SrBi2S4 (R-3m)

This crystal was derived from CaBi2S4 (R-3m; itself a constructed crystal) by replacing Ca by Sr.

Method
We optimised the atoms and lattice with plane-wave r2SCAN+rVV10 in our DFT code, keeping the symmetry. We then ran the hybrid HSE06 (our DFT code) on the result. For comparison we relaxed it with rVV10 (our DFT code).

Computing times, on virtual CPUs of a shared AMD EPYC server
Method | k-points | One run
r2SCAN+rVV10 (our DFT code) | 8×8×8 | 46 s on 1 CPU
rVV10 (our DFT code) | 8×8×8 | 40 s on 1 CPU
mBEEF (VASP) | 8×8×8 | not given
r2SCAN+rVV10+SOC (our DFT code) | 8×8×8 | 72 s on 2 CPUs
HSE06 (our DFT code) | 4×4×4 | 39 s on 2 CPUs
M05 (VASP) | 4×4×4 | not given
RPA@r2SCAN (VASP) | n/a | not given
One run is the wall time to compute the 7-atom cell from scratch, at fixed geometry with those k-points, plus any analysis of its bands, orbitals and charges, which differs between methods. The RPA's time for a cell covers about twenty starts of its program, on the primitive cell and several k-meshes, which count as one run.

Spin-orbit coupling is left out of the properties listed below, though the crystal holds Bi. The formation energy's elemental references include the S8 molecule.

Structure
The crystal is trigonal (R-3m). Its primitive cell in JSON:
{"lattice_angstrom": [[-4.0908, 0.0, 0.0], [2.0454, -3.5427, 0.0], [2.0454, 1.1809, 12.8069]], "species": ["S", "S", "S", "S", "Sr", "Bi", "Bi"], "fractional": [[0.2615, 0.1307, 0.3922], [0.7385, 0.8693, 0.6078], [0.5746, 0.2873, 0.8619], [0.4254, 0.7127, 0.1381], [0.0, 0.0, 0.0], [0.8563, 0.4281, 0.2844], [0.1437, 0.5719, 0.7156]]}

Stability
At 0 K, r2SCAN+rVV10 finds no imaginary vibration at the zone centre. The RPA's numerical error is about 5 meV per atom in a crystal with a clear gap and 15 in one without, or at times three times that, so it doesn't resolve smaller differences. In RPA@r2SCAN (VASP), at the r2SCAN+rVV10 geometry, this crystal's formation energy from the elements is −1.036 eV/atom.

Properties
Property | Method and value
Band gap (eV) | r2SCAN+rVV10 gives 1.39, HSE06 gives 1.76, rVV10 gives 0.87
Formation energy (eV/atom) | r2SCAN+rVV10 gives −1.051, rVV10 gives −1.008
Volume per atom (Å³) | r2SCAN+rVV10 gives 26.52, rVV10 gives 27.15
Bulk modulus (GPa) | rVV10 gives 41

In r2SCAN+rVV10 the gap is direct; the valence edge is mainly S p; the conduction edge is mainly Bi p. M05 typically makes a semiconductor's gap 0.8 eV too wide. The hybrid M05 in the program VASP disagrees on the band gap, giving 2.84 eV.